Relaxed surfaces of TiW2Ge6 (C222)

Miller indices refer to the conventional cell with roughly a = 4.8 Å, b = 8.3 Å, c = 6.7 Å. A slab's termination, or an adsorbate's site, needn't be the most stable one. Unless it was free, the lattice is the bulk crystal's, which may come from another functional.

A (201) slab (30 Ge, 5 Ti and 10 W atoms), relaxed in r2SCAN:
45
Lattice="8.2447 0 0 3.9378 7.2436 0 0 0 24.7134" pbc="T T F"
Ge 8.619 5.963 7.323
Ge 3.125 1.119 7.393
Ge 8.048 1.706 7.546
Ge 5.555 6.292 7.524
W 10.022 3.473 7.729
Ge 4.396 3.281 7.803
Ti 6.901 4.062 7.813
Ge 11.112 5.753 8.099
W 5.702 0.925 8.302
Ge 1.755 1.863 9.655
Ge 8.601 4.339 9.725
W 7.147 6.711 9.75
Ge 5.33 4.772 9.897
Ti 3.928 7.207 9.971
Ge 6.795 2.501 10.057
Ge 4.281 1.789 10.377
Ge 9.667 6.586 10.437
W 2.852 4.17 10.523
Ge 1.771 0.254 11.959
W 8.575 2.656 11.988
Ge 7.11 5.082 11.954
Ge 6.83 0.722 12.357
Ti 5.356 3.201 12.357
Ge 3.895 5.658 12.357
W 4.298 0.112 12.726
Ge 2.866 2.559 12.759
Ge 9.657 4.943 12.754
W 5.701 5.864 14.191
Ge 8.569 1.03 14.276
Ge 7.11 3.471 14.336
Ge 5.284 1.603 14.656
Ti 10.763 6.369 14.742
Ge 3.989 3.974 14.817
Ge 2.807 0.894 14.989
W 9.662 3.305 14.963
Ge 8.252 5.726 15.058
W 7.19 1.811 16.412
Ge 4.303 6.606 16.614
Ti 3.862 2.255 16.901
Ge 5.744 4.083 16.911
W 6.827 6.475 16.985
Ge 5.384 0.122 17.168
Ge 2.545 4.502 17.19
Ge 8.251 4.167 17.32
Ge 1.371 1.654 17.39

A (010) slab (36 Ge, 6 Ti and 12 W atoms), relaxed in r2SCAN:
54
Lattice="4.8995 0 0 0 13.2995 0 0 0 27.3809" pbc="T T F"
Ti 0 0 7.761
Ge 3.952 2.412 7.888
Ge 1.039 4.233 7.92
Ge 3.86 9.067 7.92
Ge 0.947 10.887 7.888
Ge 2.45 0 8.622
Ge 2.45 6.65 8.656
W 3.602 4.431 9.531
W 1.297 8.868 9.531
W 1.182 2.14 9.585
W 3.717 11.16 9.585
Ge 0 6.65 10.068
Ge 0 0 10.375
Ge 3.64 2.17 10.794
Ge 1.192 4.465 10.759
Ge 3.708 8.835 10.759
Ge 1.259 11.129 10.794
Ti 2.45 0 11.648
Ti 2.45 6.65 11.575
Ge 1.202 2.232 12.298
Ge 3.658 4.399 12.251
Ge 1.242 8.901 12.251
Ge 3.698 11.068 12.298
Ge 0 6.65 12.814
Ge 0 0 12.995
W 3.655 2.193 13.714
W 1.205 4.457 13.667
W 3.694 8.843 13.667
W 1.245 11.107 13.714
Ge 2.45 6.65 14.386
Ge 2.45 0 14.567
Ge 1.208 2.251 15.13
Ge 3.651 4.418 15.083
Ge 1.248 8.882 15.083
Ge 3.691 11.049 15.13
Ti 0 6.65 15.733
Ti 0 0 15.806
Ge 3.642 2.185 16.621
Ge 1.191 4.479 16.587
Ge 3.709 8.82 16.587
Ge 1.258 11.115 16.621
Ge 2.45 6.65 17.006
Ge 2.45 0 17.313
W 1.153 2.219 17.85
W 3.632 4.51 17.796
W 1.268 8.789 17.796
W 3.747 11.081 17.85
Ge 0 0 18.725
Ge 0 6.65 18.759
Ge 3.489 2.417 19.461
Ge 1.502 4.237 19.493
Ge 3.397 9.062 19.493
Ge 1.411 10.882 19.461
Ti 2.45 6.65 19.619

A (001) slab (12 Ge, 2 Ti and 4 W atoms), relaxed in r2SCAN with the first 6 atoms held:
18
Lattice="4.874 0 0 -2.4114 4.2357 0 0 0 25.8407" pbc="T T F"
Ge 1.228 0.706 11.809
W -1.206 2.118 11.821
Ge 1.234 3.53 11.809
Ti 0 0 14.02
Ge 2.398 1.439 14.02
Ge 0.064 2.796 14.02
Ge 2.501 1.283 7.198
Ge -0.039 2.952 7.198
Ti 0 0 7.48
Ge 0.021 1.474 9.546
Ge 2.441 2.761 9.546
W 2.437 0 9.626
W 2.437 0 16.167
Ge 0.077 1.382 16.285
Ge 2.385 2.853 16.285
W -1.206 2.118 18.271
Ge 1.318 0.631 18.652
Ge 1.144 3.605 18.652

A (131) slab (30 Ge, 5 Ti and 10 W atoms), relaxed in r2SCAN with the first 13 atoms held:
45
Lattice="8.2447 0 0 3.9076 7.2771 0 0 0 24.7006" pbc="T T F"
Ge 9.302 2.279 10.466
W 7.85 4.696 10.459
Ge 6.417 7.124 10.461
Ge 3.946 5.607 11.946
Ge 6.781 0.786 12.035
Ti 5.363 3.197 11.991
Ge 3.583 1.305 12.379
W 2.149 3.738 12.378
Ge 8.94 6.158 12.369
W 1.061 0.615 12.747
Ge 7.873 3.043 12.749
Ge 6.421 5.476 12.754
Ge 5.401 1.527 14.234
Ge 8.192 1.626 7.336
Ge 10.568 6.77 7.326
Ge 4.725 2.385 7.404
Ge 5.351 6.535 7.408
Ti 6.822 4.102 7.655
Ge 9.437 3.836 7.925
W 3.668 4.668 7.998
Ge 7.998 6.477 8.03
W 2.485 1.462 8.336
Ge 6.789 2.248 9.442
Ti 3.911 7.254 9.722
Ge 5.363 4.867 9.829
Ge 10.315 5.382 9.967
Ge 3.628 2.951 10.077
W 5.006 0.462 10.172
Ge 3.836 4.038 14.437
Ti 10.75 6.415 14.407
W 7.559 6.926 14.635
Ge 2.155 2.041 14.691
Ge 8.939 4.537 14.742
Ge 7.867 1.422 14.929
W 6.417 3.814 14.964
Ge 5.118 6.252 15.138
Ti 3.939 2.34 16.569
W 8.833 2.841 16.731
Ge 9.126 7.165 16.725
Ge 10.725 4.622 16.89
W 11.724 7.017 16.916
Ge 7.578 5.044 17.245
Ge 1.961 0.734 17.302
Ge 6.432 2.208 17.358
Ge 5.05 4.755 17.392

A (021) slab (18 Ge, 3 Ti and 6 W atoms), relaxed in r2SCAN:
27
Lattice="4.8995 0 0 -2.4498 7.8724 0 0 0 25.4155" pbc="T T F"
Ge -1.254 5.881 7.482
Ge 0.062 3.177 7.822
Ge 0.693 7.774 8.207
W 1.276 5.352 8.681
Ti 2.489 2.233 9.104
Ge -1.179 4.458 9.686
W -1.171 7.066 9.929
Ge 0.014 1.462 9.966
Ge 1.225 3.725 10.902
Ge 1.27 6.429 10.939
Ge 2.512 0.765 11.547
W 3.77 2.97 12.09
Ge -1.173 5.59 12.143
Ti 0.082 0 12.708
Ge 1.277 2.282 13.272
W 1.32 4.902 13.325
Ge 0.062 7.107 13.869
Ge 3.719 1.443 14.476
Ge -1.225 4.148 14.514
Ge 2.464 6.41 15.449
W 1.279 0.806 15.487
Ge 1.271 3.415 15.73
Ti 0.039 5.639 16.311
W 3.726 2.521 16.735
Ge 3.143 0.098 17.209
Ge 2.512 4.696 17.593
Ge 1.196 1.991 17.933

A (100) slab (60 Ge, 10 Ti and 20 W atoms), relaxed in r2SCAN:
90
Lattice="8.4273 0 0 0 13.2995 0 0 0 26.9888" pbc="T T F"
Ge 5.762 0.222 7.346
Ge 2.665 13.077 7.346
Ti 0 0 7.413
Ge 0.612 2.293 8.182
Ge 7.815 11.006 8.182
Ge 4.916 4.425 8.535
Ge 7.837 4.46 8.538
Ge 0.59 8.84 8.538
Ge 3.511 8.874 8.535
Ge 3.506 2.179 8.577
Ge 4.921 11.12 8.577
W 6.334 2.265 8.804
W 2.093 11.034 8.804
W 2.105 4.292 8.896
W 6.322 9.008 8.896
Ge 6.816 6.535 9.421
Ge 1.611 6.764 9.421
Ge 1.34 0.162 9.715
Ge 7.087 13.138 9.715
Ti 4.214 0 9.764
Ti 4.214 6.65 9.779
Ge 4.94 2.213 11.041
Ge 7.765 2.197 10.98
Ge 0.707 4.435 10.997
Ge 3.549 4.412 11.043
Ge 4.878 8.888 11.043
Ge 7.72 8.865 10.997
Ge 0.662 11.103 10.98
Ge 3.487 11.086 11.041
W 6.348 4.457 11.104
W 2.079 8.843 11.104
W 2.141 2.185 11.171
W 6.286 11.114 11.171
Ti 0 6.65 12.22
Ge 2.853 6.628 12.207
Ge 5.575 6.672 12.207
Ti 0 0 12.315
Ge 5.557 0.024 12.285
Ge 2.87 13.276 12.285
Ge 0.718 2.202 13.504
Ge 3.524 2.21 13.507
W 6.333 2.205 13.489
W 2.12 4.445 13.499
Ge 4.932 4.448 13.484
Ge 7.738 4.439 13.482
Ge 0.689 8.86 13.482
Ge 3.495 8.852 13.484
W 6.308 8.855 13.499
W 2.094 11.094 13.489
Ge 4.903 11.089 13.507
Ge 7.709 11.098 13.504
Ge 1.343 6.626 14.704
Ti 4.214 6.65 14.674
Ge 7.084 6.673 14.704
Ti 4.214 0 14.768
Ge 7.066 0.022 14.782
Ge 1.361 13.277 14.782
W 6.355 4.465 15.818
W 2.072 8.835 15.818
W 2.134 2.193 15.885
Ge 7.762 2.238 15.946
Ge 0.726 4.436 15.948
Ge 7.701 8.863 15.948
Ge 0.665 11.061 15.946
W 6.293 11.107 15.885
Ge 4.921 2.215 15.992
Ge 3.552 4.453 16.009
Ge 4.875 8.847 16.009
Ge 3.506 11.084 15.992
Ti 0 0 17.21
Ti 0 6.65 17.224
Ge 5.554 6.488 17.273
Ge 2.873 6.811 17.273
Ge 2.602 0.115 17.568
Ge 5.825 13.185 17.568
W 6.319 2.358 18.092
W 2.108 10.942 18.092
W 2.12 4.385 18.185
W 6.307 8.915 18.185
Ge 7.72 4.471 18.412
Ge 0.707 8.829 18.412
Ge 0.702 2.224 18.454
Ge 3.623 2.19 18.451
Ge 4.804 11.11 18.451
Ge 7.725 11.075 18.454
Ge 4.826 4.356 18.807
Ge 3.601 8.943 18.807
Ge 1.549 6.427 19.643
Ti 4.214 6.65 19.575
Ge 6.879 6.872 19.643

A (130) slab (60 Ge, 10 Ti and 20 W atoms), relaxed in r2SCAN:
90
Lattice="8.4715 0 0 0 13.2995 0 0 0 27.0195" pbc="T T F"
Ge 1.486 0.1 7.336
Ge 6.962 0.044 7.407
Ge 5.621 11.088 7.438
Ge 2.68 10.995 7.458
Ti 4.197 13.271 7.601
W 8.413 11.29 7.862
Ge 0.353 2.287 8.194
Ge 3.885 2.572 8.229
Ge 3.745 8.85 8.376
Ge 0.427 8.81 8.45
W 6.335 2.059 8.824
W 6.326 9.046 8.816
Ge 1.5 4.226 9.535
Ge 5.702 6.604 9.489
Ge 7.01 4.427 9.604
Ge 2.763 6.643 9.55
Ge 2.668 0.23 9.653
Ti 0.012 6.611 9.847
Ti 8.424 13.234 9.809
W 4.244 4.466 9.947
Ge 1.484 11.05 9.881
W 4.181 11.115 9.947
Ge 6.996 11.118 10.031
Ge 5.593 13.261 10.002
Ge 4.809 2.162 11.047
Ge 7.793 2.271 11.006
W 2.158 8.808 11.048
Ge 4.908 8.814 10.99
Ge 7.802 8.855 11.059
W 2.027 2.193 11.221
Ge 6.943 6.632 12.081
Ge 2.774 4.43 12.2
Ge 5.668 4.377 12.196
Ge 1.436 6.617 12.25
Ti 4.201 6.605 12.178
Ge 6.997 0.003 12.3
W 8.458 4.449 12.313
Ge 2.793 11.056 12.314
Ge 5.616 11.042 12.367
W 8.444 11.096 12.358
Ge 1.449 13.252 12.374
Ti 4.228 13.263 12.411
Ge 0.645 2.171 13.525
Ge 3.464 2.211 13.531
W 6.299 2.179 13.518
Ge 3.546 8.821 13.495
W 6.364 8.829 13.501
Ge 0.727 8.861 13.488
Ge 2.742 6.602 14.645
Ti 8.435 6.613 14.609
Ge 1.399 4.407 14.706
W 4.219 4.446 14.661
Ge 7.047 4.392 14.653
Ge 5.666 6.653 14.72
W 4.205 11.099 14.707
Ge 6.995 11.027 14.823
Ge 1.418 11.079 14.819
Ge 2.755 13.267 14.77
Ti 8.462 13.255 14.842
Ge 5.72 13.282 14.938
W 2.165 8.842 15.798
W 2.034 2.159 15.972
Ge 4.861 2.205 15.961
Ge 7.755 2.164 16.03
Ge 7.854 8.812 15.972
Ge 4.87 8.921 16.014
Ge 5.667 4.469 16.989
Ge 7.07 6.611 17.018
Ge 2.708 4.4 17.139
W 0.01 4.465 17.072
W 8.419 11.116 17.073
Ti 4.239 6.585 17.211
Ti 4.179 13.261 17.172
Ge 1.524 6.879 17.367
Ge 5.653 11.077 17.416
Ge 2.691 10.876 17.484
Ge 1.428 13.293 17.469
Ge 6.961 13.254 17.531
W 6.337 2.396 18.204
W 6.328 8.709 18.196
Ge 0.446 2.2 18.644
Ge 3.765 2.16 18.569
Ge 3.839 8.937 18.825
Ge 0.307 9.221 18.791
W 4.25 4.641 19.158
Ti 8.466 6.621 19.418
Ge 1.512 4.345 19.561
Ge 7.042 4.438 19.582
Ge 5.701 6.694 19.612
Ge 2.706 6.75 19.683
